Relaxed point defects in CsYCdTe3 (Cmcm)

Each is one defect in a periodic cell, named by the atoms that it adds and removes. Nearby atoms may have rearranged, and its site needn't be the most stable one. Unless it was free, the lattice is the bulk crystal's, which may come from another functional.

One interstitial H atom (Cd8Cs8HTe24Y8, charge +1), loosely relaxed in r2SCAN+rVV10:
49
Lattice="6.7481 8.3585 0 4.4988 0 11.7906 11.2469 -8.3585 0" pbc="T T T"
Y 9.005 -0.012 0.003
Te 9.009 -6.244 0.51
Te 2.256 2.074 0.5
Te 6.734 2.065 0.483
Te 11.236 2.077 0.565
Cs 11.291 -4.127 2.802
Cs 15.733 -4.148 2.859
Te 4.475 -1.091 2.934
Te 8.941 -1.099 2.942
Te 18.011 -1.072 2.944
Cd 11.234 0.624 2.942
Cd 2.248 0.707 2.927
Cd 6.7 0.687 2.896
Cd 15.813 0.735 2.917
Te 13.569 -1.036 2.956
Cs 8.999 4.158 2.954
Cs 13.446 4.15 2.969
Te 13.506 -6.237 5.34
Te 6.649 2.136 5.31
Te 15.872 2.186 5.333
Te 11.238 1.858 5.443
Y 8.722 0.049 5.849
Y 4.434 -0.019 5.883
Y 18.063 -0.004 5.887
Y 13.775 0.094 5.86
Te 11.259 -1.889 6.321
Te 6.691 -2.148 6.429
Te 15.787 -2.114 6.435
Te 8.985 6.234 6.429
H 11.273 -3.522 6.679
Cd 20.247 -0.7 8.841
Te 8.947 1.02 8.81
Te 13.53 1.05 8.83
Te 4.505 1.053 8.823
Te 18.017 1.091 8.835
Cs 13.568 -4.208 8.914
Cd 6.708 -0.756 8.861
Cd 15.794 -0.696 8.852
Cd 11.246 -0.642 8.898
Cs 6.769 4.143 8.877
Cs 11.212 4.119 8.865
Cs 15.705 4.144 8.939
Te 11.253 -2.123 11.231
Te 15.772 -2.081 11.264
Te 20.242 -2.088 11.254
Te 13.476 6.23 11.278
Y 8.971 -0.032 11.782
Y 18.015 0.018 11.786
Y 11.246 8.35 11.778

One interstitial H atom (Cd8Cs8HTe24Y8, charge -1), relaxed in r2SCAN+rVV10:
49
Lattice="6.7481 8.3585 0 4.4988 0 11.7906 11.2469 -8.3585 0" pbc="T T T"
Y 8.983 -0.033 0.029
Y 13.475 -0.02 0.007
Y 4.442 0.279 0.28
Te 13.196 -6.128 0.404
Te 6.924 2.154 0.522
Te 8.927 -6.291 0.55
Te 11.251 2.063 0.561
H 4.355 1.456 1.975
Cs 4.525 4.203 2.823
Te 18.079 -1.017 2.945
Cd 6.612 0.659 2.907
Cd 2.492 0.857 2.85
Cs 11.193 -4.168 3.005
Te 4.501 -1.307 3.036
Te 8.965 -1.068 2.991
Te 13.488 -1.103 2.962
Cd 15.766 0.642 2.957
Cd 11.229 0.656 2.973
Cs 8.966 4.146 2.997
Cs 13.527 4.142 2.958
Te 13.515 -6.281 5.347
Te 6.707 2.057 5.336
Te 11.252 2.078 5.384
Te 15.735 2.061 5.379
Y 4.483 -0.064 5.879
Y 13.48 -0.024 5.915
Y 18.002 -0.02 5.866
Y 8.972 0.018 5.954
Te 15.727 -2.114 6.419
Te 8.96 6.216 6.446
Te 6.758 -2.103 6.5
Te 11.214 -2.091 6.485
Cd 15.74 -0.711 8.839
Cd 20.211 -0.712 8.837
Te 4.447 1.046 8.811
Te 13.503 1.057 8.849
Te 17.976 1.067 8.839
Cs 6.707 4.143 8.795
Cs 13.459 -4.188 8.903
Cd 6.76 -0.654 8.903
Cd 11.202 -0.658 8.902
Te 8.983 1.126 8.891
Cs 11.275 4.183 8.9
Cs 15.735 4.183 8.948
Te 20.207 -2.111 11.248
Te 15.735 -2.11 11.26
Te 11.172 -2.004 11.329
Te 13.526 6.356 11.33
Y 22.468 -0.006 11.788

One interstitial H atom (Cd8Cs8HTe24Y8, atomic moments summing to 0.6 μB), loosely relaxed in r2SCAN+rVV10:
49
Lattice="6.7481 8.3585 0 4.4988 0 11.7906 11.2469 -8.3585 0" pbc="T T T"
Y 4.499 -0.001 0.046
Y 8.998 -0.026 0.038
Y 13.491 -0.012 0.05
Y 6.73 8.271 0.036
Te 9.006 -6.297 0.573
Te 2.082 2.128 0.592
Te 6.851 2.107 0.56
Te 11.252 2.077 0.572
H 4.227 1.886 0.805
Cs 11.203 -4.151 3.041
Cs 15.727 -4.2 2.978
Te 8.979 -1.068 2.996
Te 13.488 -1.089 2.996
Te 17.971 -1.111 3.002
Te 4.483 -1.042 2.988
Cd 2.195 0.665 3.01
Cd 6.744 0.711 2.978
Cd 11.242 0.679 2.983
Cd 15.735 0.676 2.988
Cs 9.014 4.193 2.987
Cs 13.484 4.19 2.961
Te 13.478 -6.269 5.41
Te 6.746 2.103 5.402
Te 11.249 2.09 5.397
Te 15.735 2.081 5.401
Y 4.493 0.008 5.943
Y 8.988 0.01 5.938
Y 13.483 -0.005 5.941
Y 17.975 -0.009 5.951
Te 6.734 -2.089 6.457
Te 11.226 -2.086 6.482
Te 15.723 -2.099 6.477
Te 8.988 6.268 6.468
Cs 13.493 -4.203 8.894
Cs 17.976 -4.192 8.851
Cd 6.746 -0.707 8.883
Cd 11.236 -0.681 8.894
Cd 15.737 -0.701 8.898
Cd 20.237 -0.703 8.889
Te 4.495 1.057 8.896
Te 8.979 1.081 8.896
Te 13.493 1.069 8.886
Te 17.99 1.061 8.893
Cs 11.242 4.155 8.852
Cs 15.747 4.154 8.872
Te 11.246 -2.103 11.294
Te 15.753 -2.109 11.307
Te 20.217 -2.133 11.289
Te 13.499 6.231 11.286
